Relaxed structures from a DFT study of H2 adsorbed on Ru(0001) precovered with 5.9 C2H5 per nm²

They can include metastable forms and reference structures, such as a clean host or a free molecule. Learned potentials proposed many of the starting structures, and made any amorphous part.

A slab (C12H32Ru64), relaxed in rev-vdW-DF2 with the first 32 atoms held:
108
Lattice="10.8425 0 0 -5.4212 9.3898 0 0 0 25" pbc="T T F"
Ru 0 1.565 6
Ru 2.711 1.565 6
Ru 5.421 1.565 6
Ru 8.132 1.565 6
Ru -1.355 3.912 6
Ru 1.355 3.912 6
Ru 4.066 3.912 6
Ru 6.777 3.912 6
Ru -2.711 6.26 6
Ru 0 6.26 6
Ru 2.711 6.26 6
Ru 5.421 6.26 6
Ru -4.066 8.607 6
Ru -1.355 8.607 6
Ru 1.355 8.607 6
Ru 4.066 8.607 6
Ru 1.355 0.783 8.138
Ru 4.066 0.783 8.138
Ru 6.777 0.783 8.138
Ru 9.487 0.783 8.138
Ru 0 3.13 8.138
Ru 2.711 3.13 8.138
Ru 5.421 3.13 8.138
Ru 8.132 3.13 8.138
Ru -1.355 5.477 8.138
Ru 1.355 5.477 8.138
Ru 4.066 5.477 8.138
Ru 6.777 5.477 8.138
Ru -2.711 7.825 8.138
Ru 0 7.825 8.138
Ru 2.711 7.825 8.138
Ru 5.421 7.825 8.138
Ru 0.016 1.569 10.239
Ru 2.715 1.579 10.243
Ru 0.005 6.275 10.249
Ru -1.338 8.593 10.25
Ru 1.363 8.594 10.245
Ru 5.43 1.556 10.272
Ru 8.124 1.552 10.28
Ru -1.355 3.895 10.274
Ru 1.35 3.888 10.256
Ru 4.069 3.928 10.281
Ru 6.78 3.929 10.276
Ru -2.729 6.256 10.278
Ru 2.716 6.269 10.271
Ru 5.429 6.251 10.281
Ru -4.051 8.609 10.262
Ru 4.05 8.598 10.256
Ru 4.063 0.765 12.338
Ru 9.526 0.798 12.299
Ru 5.412 3.135 12.32
Ru 8.1 3.076 12.337
Ru -1.361 5.463 12.301
Ru 1.343 5.462 12.298
Ru 4.055 5.487 12.349
Ru -2.685 7.827 12.322
Ru 5.434 7.844 12.303
Ru 1.282 0.769 12.37
Ru 6.782 0.828 12.364
Ru 2.694 3.144 12.359
Ru 0.007 3.218 12.375
Ru 6.786 5.475 12.411
Ru 2.7 7.798 12.377
Ru -0.042 7.878 12.361
H 2.612 1.609 13.364
H 3.999 3.868 13.405
C 0.191 0.093 14.088
C -0.044 4.591 14.062
C -1.185 8.451 14.099
H 4.12 0.199 14.238
H 9.995 0.571 14.223
H -0.975 5.285 14.161
H 0.812 5.357 14.186
H -2.3 8.101 14.152
H 5.364 8.355 14.175
C 7.243 1.697 14.294
H 7.936 2.616 14.275
C 2.764 7.589 14.531
C 6.863 5.205 14.581
H 4.303 6.001 14.586
H 7.913 0.939 14.734
H 7.73 4.548 14.764
H 5.972 4.596 14.788
H 5.324 2.643 14.88
H 1.724 7.675 14.858
H 3.283 8.489 14.898
H 2.7 5.483 15.146
C 3.392 6.338 15.134
C 6.129 2.015 15.296
C 0.916 0.39 15.413
H -0.783 3.042 15.433
C -0.034 3.847 15.408
H 1.149 1.455 15.494
H -3 6.92 15.523
H -0.557 6.901 15.518
H 6.075 7.04 15.491
C -0.667 7.994 15.473
H -3.559 9.228 15.463
H 5.655 1.086 15.638
H 0.957 3.404 15.572
C 6.915 6.342 15.591
H 0.313 8.437 15.687
H 6.526 2.534 16.188
H 3.735 6.505 16.174
H 0.305 0.094 16.285
H -0.24 4.533 16.25
H -1.35 8.299 16.286
H 6.869 5.934 16.621

A slab (C12H32Ru64), relaxed in rev-vdW-DF2 with the first 32 atoms held:
108
Lattice="10.8425 0 0 -5.4212 9.3898 0 0 0 25" pbc="T T F"
Ru 0 1.565 6
Ru 2.711 1.565 6
Ru 5.421 1.565 6
Ru 8.132 1.565 6
Ru -1.355 3.912 6
Ru 1.355 3.912 6
Ru 4.066 3.912 6
Ru 6.777 3.912 6
Ru -2.711 6.26 6
Ru 0 6.26 6
Ru 2.711 6.26 6
Ru 5.421 6.26 6
Ru -4.066 8.607 6
Ru -1.355 8.607 6
Ru 1.355 8.607 6
Ru 4.066 8.607 6
Ru 1.355 0.783 8.138
Ru 4.066 0.783 8.138
Ru 6.777 0.783 8.138
Ru 9.487 0.783 8.138
Ru 0 3.13 8.138
Ru 2.711 3.13 8.138
Ru 5.421 3.13 8.138
Ru 8.132 3.13 8.138
Ru -1.355 5.477 8.138
Ru 1.355 5.477 8.138
Ru 4.066 5.477 8.138
Ru 6.777 5.477 8.138
Ru -2.711 7.825 8.138
Ru 0 7.825 8.138
Ru 2.711 7.825 8.138
Ru 5.421 7.825 8.138
Ru -1.347 3.929 10.248
Ru 0.014 1.565 10.276
Ru 2.721 1.563 10.262
Ru 5.411 1.586 10.258
Ru 8.144 1.574 10.263
Ru 1.37 3.896 10.271
Ru 4.069 3.898 10.267
Ru 6.764 3.909 10.279
Ru -2.693 6.266 10.273
Ru -0.012 6.265 10.253
Ru 2.713 6.271 10.267
Ru 5.425 6.262 10.28
Ru -4.045 8.603 10.279
Ru -1.344 8.586 10.262
Ru 1.358 8.584 10.265
Ru 4.068 8.625 10.257
Ru 1.371 0.805 12.324
Ru 4.064 0.783 12.32
Ru 6.762 0.768 12.284
Ru -0.013 3.131 12.335
Ru 8.15 3.156 12.309
Ru 1.359 5.477 12.308
Ru 4.068 5.465 12.313
Ru 6.782 5.477 12.315
Ru 2.732 7.854 12.337
Ru 5.415 7.859 12.307
Ru 9.482 0.726 12.351
Ru 2.695 3.216 12.379
Ru 5.457 3.165 12.4
Ru -1.345 5.441 12.377
Ru -2.746 7.842 12.404
Ru -0.01 7.901 12.37
H 6.382 0.585 14.143
C -1.282 4.085 14.081
C 2.558 4.533 14.103
C 0.081 9.217 14.078
H 4.608 0.532 14.24
H -0.422 3.291 14.171
H 8.645 3.409 14.238
H 1.713 5.342 14.171
C 3.919 8.925 14.171
H 3.473 5.184 14.294
H 3.061 8.153 14.259
H 4.819 8.287 14.388
H 1.251 0.634 14.496
C 5.82 3.239 14.533
C -3.272 7.985 14.501
H 6.902 5.151 14.574
H 6.664 2.561 14.745
H -4.148 7.347 14.705
H 4.936 2.778 15
H -2.421 7.481 14.986
C -3.498 9.363 15.112
C 6.121 4.597 15.152
H 5.243 5.256 15.198
H 2.855 0.538 15.252
H 8.216 1.032 15.313
H 1.393 3.15 15.328
C 9.15 0.457 15.389
C 2.333 3.716 15.388
C -1.138 4.84 15.415
H -0.203 5.417 15.431
H 1.142 7.834 15.391
C 0.232 8.452 15.405
H 9.976 1.18 15.458
H 3.141 2.989 15.543
H -1.969 5.543 15.56
H -0.62 7.784 15.575
H -4.008 9.306 16.094
H 6.53 4.514 16.179
H -1.13 4.144 16.275
H 2.29 4.367 16.28
H 0.3 9.146 16.264
H 3.701 9.272 16.333
H 3.814 6.617 16.685
H 3.229 6.782 17.127

A slab (C12H32Ru64), relaxed in rev-vdW-DF2 with the first 32 atoms held:
108
Lattice="10.8425 0 0 -5.4212 9.3898 0 0 0 25" pbc="T T F"
Ru 0 1.565 6
Ru 2.711 1.565 6
Ru 5.421 1.565 6
Ru 8.132 1.565 6
Ru -1.355 3.912 6
Ru 1.355 3.912 6
Ru 4.066 3.912 6
Ru 6.777 3.912 6
Ru -2.711 6.26 6
Ru 0 6.26 6
Ru 2.711 6.26 6
Ru 5.421 6.26 6
Ru -4.066 8.607 6
Ru -1.355 8.607 6
Ru 1.355 8.607 6
Ru 4.066 8.607 6
Ru 1.355 0.783 8.138
Ru 4.066 0.783 8.138
Ru 6.777 0.783 8.138
Ru 9.487 0.783 8.138
Ru 0 3.13 8.138
Ru 2.711 3.13 8.138
Ru 5.421 3.13 8.138
Ru 8.132 3.13 8.138
Ru -1.355 5.477 8.138
Ru 1.355 5.477 8.138
Ru 4.066 5.477 8.138
Ru 6.777 5.477 8.138
Ru -2.711 7.825 8.138
Ru 0 7.825 8.138
Ru 2.711 7.825 8.138
Ru 5.421 7.825 8.138
Ru 0.004 1.581 10.243
Ru 5.424 1.539 10.273
Ru 8.129 1.539 10.26
Ru 2.728 1.56 10.276
Ru -1.346 3.917 10.264
Ru 1.366 3.915 10.252
Ru 4.088 3.909 10.253
Ru 6.77 3.933 10.259
Ru 2.722 6.242 10.26
Ru -2.724 6.258 10.281
Ru 0.003 6.278 10.255
Ru 5.428 6.25 10.267
Ru -4.061 8.608 10.286
Ru -1.343 8.609 10.279
Ru 1.337 8.611 10.252
Ru 4.069 8.615 10.257
Ru 1.347 0.817 12.319
Ru 9.505 0.805 12.313
Ru -0.007 3.073 12.34
Ru 5.442 3.118 12.341
Ru 8.114 3.108 12.277
Ru -1.342 5.504 12.309
Ru 1.33 5.482 12.316
Ru -2.715 7.831 12.325
Ru 2.71 7.82 12.297
Ru 5.425 7.811 12.317
Ru 4.026 0.768 12.424
Ru 6.777 0.852 12.367
Ru 2.671 3.146 12.361
Ru 6.817 5.505 12.401
Ru 4.057 5.593 12.381
Ru 0.006 7.781 12.385
H 4.039 3.939 13.309
H 2.241 3.227 13.934
C -0.165 1.824 14.106
C 6.979 2.11 14.11
H 7.858 2.872 14.138
C 0.066 6.394 14.087
C 3.915 6.904 14.101
H 9.821 1.047 14.207
H 0.942 5.617 14.152
H -0.838 5.693 14.223
H 3.045 7.694 14.153
H 0.749 1.175 14.276
H 6.097 2.8 14.311
H 4.818 7.585 14.275
C 7.171 5.467 14.535
C 4.001 0.845 14.59
H 8.04 4.814 14.718
H -2.693 7.42 14.682
H 4.689 0.011 14.788
H 4.542 1.778 14.8
H 6.301 4.941 14.963
C -3.434 6.795 15.233
H 2.094 0.004 15.33
H 8.089 0.677 15.338
H 6.498 7.403 15.323
C 7.21 1.333 15.419
C -0.299 2.68 15.377
H -1.219 3.282 15.359
H 2.834 5.479 15.354
C 3.72 6.126 15.414
H 0.552 3.372 15.456
C 0.194 7.072 15.464
H 1.076 7.726 15.495
C 2.823 0.794 15.553
H 2.294 1.758 15.565
H 4.584 5.479 15.615
H 6.342 0.705 15.655
H -0.69 7.681 15.687
H 7.369 2.022 16.268
H -0.315 2.054 16.288
H 0.294 6.321 16.27
H -3.021 6.667 16.253
H 3.6 6.807 16.276
H 3.186 0.614 16.584

A slab (C12H32Ru64), relaxed in rev-vdW-DF2 with the first 32 atoms held:
108
Lattice="10.8425 0 0 -5.4212 9.3898 0 0 0 25" pbc="T T F"
Ru 0 1.565 6
Ru 2.711 1.565 6
Ru 5.421 1.565 6
Ru 8.132 1.565 6
Ru -1.355 3.912 6
Ru 1.355 3.912 6
Ru 4.066 3.912 6
Ru 6.777 3.912 6
Ru -2.711 6.26 6
Ru 0 6.26 6
Ru 2.711 6.26 6
Ru 5.421 6.26 6
Ru -4.066 8.607 6
Ru -1.355 8.607 6
Ru 1.355 8.607 6
Ru 4.066 8.607 6
Ru 1.355 0.783 8.138
Ru 4.066 0.783 8.138
Ru 6.777 0.783 8.138
Ru 9.487 0.783 8.138
Ru 0 3.13 8.138
Ru 2.711 3.13 8.138
Ru 5.421 3.13 8.138
Ru 8.132 3.13 8.138
Ru -1.355 5.477 8.138
Ru 1.355 5.477 8.138
Ru 4.066 5.477 8.138
Ru 6.777 5.477 8.138
Ru -2.711 7.825 8.138
Ru 0 7.825 8.138
Ru 2.711 7.825 8.138
Ru 5.421 7.825 8.138
Ru 0.009 6.271 10.249
Ru 1.351 8.597 10.23
Ru 8.128 1.547 10.272
Ru 0.027 1.561 10.255
Ru 2.702 1.565 10.278
Ru 5.435 1.564 10.266
Ru -1.346 3.901 10.277
Ru 1.351 3.893 10.255
Ru 4.081 3.921 10.256
Ru 6.78 3.924 10.273
Ru 5.435 6.245 10.274
Ru -2.722 6.26 10.281
Ru 2.711 6.263 10.276
Ru -4.059 8.61 10.298
Ru -1.34 8.597 10.251
Ru 4.05 8.603 10.267
Ru 4.089 0.766 12.317
Ru 9.52 0.809 12.294
Ru 5.41 3.139 12.3
Ru 8.113 3.075 12.325
Ru -1.355 5.472 12.31
Ru 1.337 5.49 12.31
Ru 4.062 5.462 12.301
Ru -2.678 7.841 12.335
Ru 5.379 7.812 12.317
Ru -0.014 7.868 12.345
Ru 1.334 0.78 12.409
Ru 6.817 0.826 12.367
Ru 2.719 3.128 12.382
Ru -0.01 3.223 12.379
Ru 6.766 5.482 12.4
Ru 2.75 7.822 12.367
H 2.253 3.076 14.022
H 3.168 3.28 14.035
C -0.08 4.607 14.073
H -0.984 5.354 14.145
C -1.091 8.538 14.068
H 4.154 0.286 14.203
H 8.046 2.655 14.237
H 0.818 5.336 14.185
H 4.883 7.593 14.237
H -2.157 8.131 14.223
C 7.345 1.733 14.268
C 3.741 7.691 14.28
C 0.892 0.749 14.563
C 6.671 5.352 14.569
H 0.14 1.549 14.671
H 5.485 2.818 14.743
H 8.014 1.005 14.764
H 7.231 4.435 14.797
H 5.614 5.122 14.787
H 3.439 5.573 14.828
H 3.604 8.675 14.762
H -5.071 9.205 14.756
C 6.204 2.117 15.213
C 3.307 6.586 15.251
H -4.108 7.432 15.304
C -0.334 8.127 15.343
H 0.698 8.504 15.319
H -0.282 7.033 15.424
H 5.631 1.233 15.516
H 2.662 1.705 15.511
H -1.008 3.264 15.532
C -0.15 3.949 15.462
C -3.687 6.44 15.52
H -2.591 6.533 15.499
H 2.24 6.689 15.496
C 1.941 0.89 15.669
H 0.761 3.374 15.673
H -2.901 9.355 15.797
H 6.575 2.61 16.131
H 3.883 6.628 16.194
H -0.258 4.708 16.258
H -0.828 8.507 16.257
H 1.442 1.078 16.639
H 6.877 6.19 16.563

A slab (C12H32Ru64), relaxed in rev-vdW-DF2 with the first 32 atoms held:
108
Lattice="10.8425 0 0 -5.4212 9.3898 0 0 0 25" pbc="T T F"
Ru 0 1.565 6
Ru 2.711 1.565 6
Ru 5.421 1.565 6
Ru 8.132 1.565 6
Ru -1.355 3.912 6
Ru 1.355 3.912 6
Ru 4.066 3.912 6
Ru 6.777 3.912 6
Ru -2.711 6.26 6
Ru 0 6.26 6
Ru 2.711 6.26 6
Ru 5.421 6.26 6
Ru -4.066 8.607 6
Ru -1.355 8.607 6
Ru 1.355 8.607 6
Ru 4.066 8.607 6
Ru 1.355 0.783 8.138
Ru 4.066 0.783 8.138
Ru 6.777 0.783 8.138
Ru 9.487 0.783 8.138
Ru 0 3.13 8.138
Ru 2.711 3.13 8.138
Ru 5.421 3.13 8.138
Ru 8.132 3.13 8.138
Ru -1.355 5.477 8.138
Ru 1.355 5.477 8.138
Ru 4.066 5.477 8.138
Ru 6.777 5.477 8.138
Ru -2.711 7.825 8.138
Ru 0 7.825 8.138
Ru 2.711 7.825 8.138
Ru 5.421 7.825 8.138
Ru -1.347 3.928 10.248
Ru 0.014 1.565 10.275
Ru 2.721 1.563 10.261
Ru 5.411 1.586 10.258
Ru 8.144 1.574 10.264
Ru 1.371 3.896 10.271
Ru 4.069 3.898 10.267
Ru 6.764 3.909 10.279
Ru -2.692 6.266 10.273
Ru -0.012 6.265 10.253
Ru 2.712 6.272 10.268
Ru 5.424 6.262 10.28
Ru -4.045 8.603 10.278
Ru -1.343 8.586 10.261
Ru 1.358 8.584 10.264
Ru 4.068 8.625 10.258
Ru 1.37 0.805 12.323
Ru 4.064 0.783 12.32
Ru 6.761 0.769 12.283
Ru -0.014 3.131 12.334
Ru 8.15 3.156 12.309
Ru 1.359 5.477 12.309
Ru 4.068 5.465 12.313
Ru 6.782 5.476 12.315
Ru 2.732 7.855 12.338
Ru 5.416 7.858 12.306
Ru 9.481 0.726 12.352
Ru 2.694 3.215 12.378
Ru 5.456 3.166 12.399
Ru -1.345 5.441 12.376
Ru -2.747 7.842 12.404
Ru -0.011 7.901 12.37
H 6.376 0.585 14.143
C -1.282 4.086 14.081
C 2.556 4.528 14.105
C 0.072 9.221 14.076
H 4.601 0.54 14.234
H -0.423 3.29 14.17
H 8.644 3.411 14.238
H 1.713 5.339 14.173
C 3.904 8.943 14.181
H 3.473 5.175 14.298
H 3.046 8.17 14.262
H 4.804 8.309 14.405
H 1.247 0.64 14.497
C 5.817 3.244 14.532
C -3.294 7.983 14.496
H 6.905 5.153 14.568
H 6.657 2.562 14.745
H -4.179 7.354 14.692
H 4.93 2.787 14.999
H -2.454 7.465 14.986
C 6.124 4.601 15.149
C -3.509 9.361 15.111
H 5.248 5.263 15.199
H 2.849 0.525 15.256
H 8.195 1.06 15.306
H 1.385 3.146 15.325
C 9.125 0.479 15.393
C 2.328 3.707 15.387
C -1.137 4.84 15.415
H -0.203 5.418 15.429
H 1.118 7.833 15.396
C 0.212 8.456 15.404
H 9.955 1.198 15.468
H 3.132 2.975 15.538
H -1.968 5.542 15.561
H -0.646 7.793 15.569
H -4.021 9.304 16.093
H 6.536 4.518 16.174
H -1.127 4.144 16.274
H 2.287 4.355 16.281
H 0.278 9.15 16.262
H 3.664 9.3 16.339
H 3.674 6.705 16.491
H 3.266 6.731 17.122

A slab (C12H32Ru64), relaxed in rev-vdW-DF2 with the first 32 atoms held:
108
Lattice="10.8425 0 0 -5.4212 9.3898 0 0 0 25" pbc="T T F"
Ru 0 1.565 6
Ru 2.711 1.565 6
Ru 5.421 1.565 6
Ru 8.132 1.565 6
Ru -1.355 3.912 6
Ru 1.355 3.912 6
Ru 4.066 3.912 6
Ru 6.777 3.912 6
Ru -2.711 6.26 6
Ru 0 6.26 6
Ru 2.711 6.26 6
Ru 5.421 6.26 6
Ru -4.066 8.607 6
Ru -1.355 8.607 6
Ru 1.355 8.607 6
Ru 4.066 8.607 6
Ru 1.355 0.783 8.138
Ru 4.066 0.783 8.138
Ru 6.777 0.783 8.138
Ru 9.487 0.783 8.138
Ru 0 3.13 8.138
Ru 2.711 3.13 8.138
Ru 5.421 3.13 8.138
Ru 8.132 3.13 8.138
Ru -1.355 5.477 8.138
Ru 1.355 5.477 8.138
Ru 4.066 5.477 8.138
Ru 6.777 5.477 8.138
Ru -2.711 7.825 8.138
Ru 0 7.825 8.138
Ru 2.711 7.825 8.138
Ru 5.421 7.825 8.138
Ru 0.02 1.571 10.245
Ru 2.714 1.585 10.246
Ru -1.335 8.598 10.243
Ru 1.363 8.595 10.245
Ru 5.432 1.56 10.274
Ru 8.129 1.554 10.277
Ru -1.352 3.897 10.273
Ru 1.358 3.888 10.276
Ru 4.071 3.925 10.288
Ru 6.779 3.927 10.278
Ru 5.429 6.246 10.283
Ru -2.731 6.259 10.278
Ru 0.008 6.275 10.25
Ru 2.715 6.267 10.278
Ru -4.048 8.614 10.26
Ru 4.051 8.6 10.257
Ru 4.054 0.781 12.316
Ru 9.532 0.799 12.307
Ru 2.706 3.117 12.331
Ru 5.399 3.13 12.311
Ru 8.108 3.078 12.338
Ru -1.361 5.468 12.3
Ru 1.347 5.468 12.304
Ru 4.054 5.484 12.34
Ru -2.685 7.838 12.319
Ru 5.443 7.849 12.299
Ru 1.296 0.786 12.35
Ru 6.794 0.827 12.362
Ru 0.008 3.218 12.391
Ru 6.786 5.479 12.413
Ru 2.701 7.802 12.377
Ru -0.039 7.887 12.362
C 0.186 0.109 14.07
C -0.094 4.594 14.082
H -0.992 5.347 14.135
H -2.306 8.133 14.148
C -1.219 8.551 14.052
H 4.001 0.304 14.177
H 9.975 0.557 14.216
H 0.789 5.316 14.229
H 5.39 8.367 14.17
C 7.193 1.731 14.282
H 7.944 2.602 14.28
H 4.315 5.896 14.367
C 2.796 7.524 14.52
H 2.797 2.696 14.582
H 5.287 2.813 14.609
C 6.866 5.249 14.584
H 7.782 0.953 14.8
H 7.688 4.538 14.771
H 5.939 4.704 14.801
H 1.764 7.571 14.885
H 3.316 8.406 14.925
C 3.447 6.237 15.006
C 6.013 2.165 15.147
H 2.736 5.402 15.063
H 2.968 3.15 15.178
C 0.909 0.444 15.386
H -1.006 3.117 15.427
C -0.222 3.887 15.444
C -0.625 8.17 15.419
H -3.534 9.338 15.431
H 5.436 1.296 15.487
H 1.078 1.52 15.47
H -2.891 6.906 15.52
H -0.482 7.082 15.494
H 6.193 7.132 15.487
C 6.989 6.384 15.59
H 0.353 8.645 15.563
H 0.726 3.407 15.712
H 6.336 2.732 16.039
H 3.922 6.34 16.002
H -0.467 4.605 16.248
H 0.323 0.115 16.264
H -1.279 8.482 16.254
H 6.92 5.984 16.622
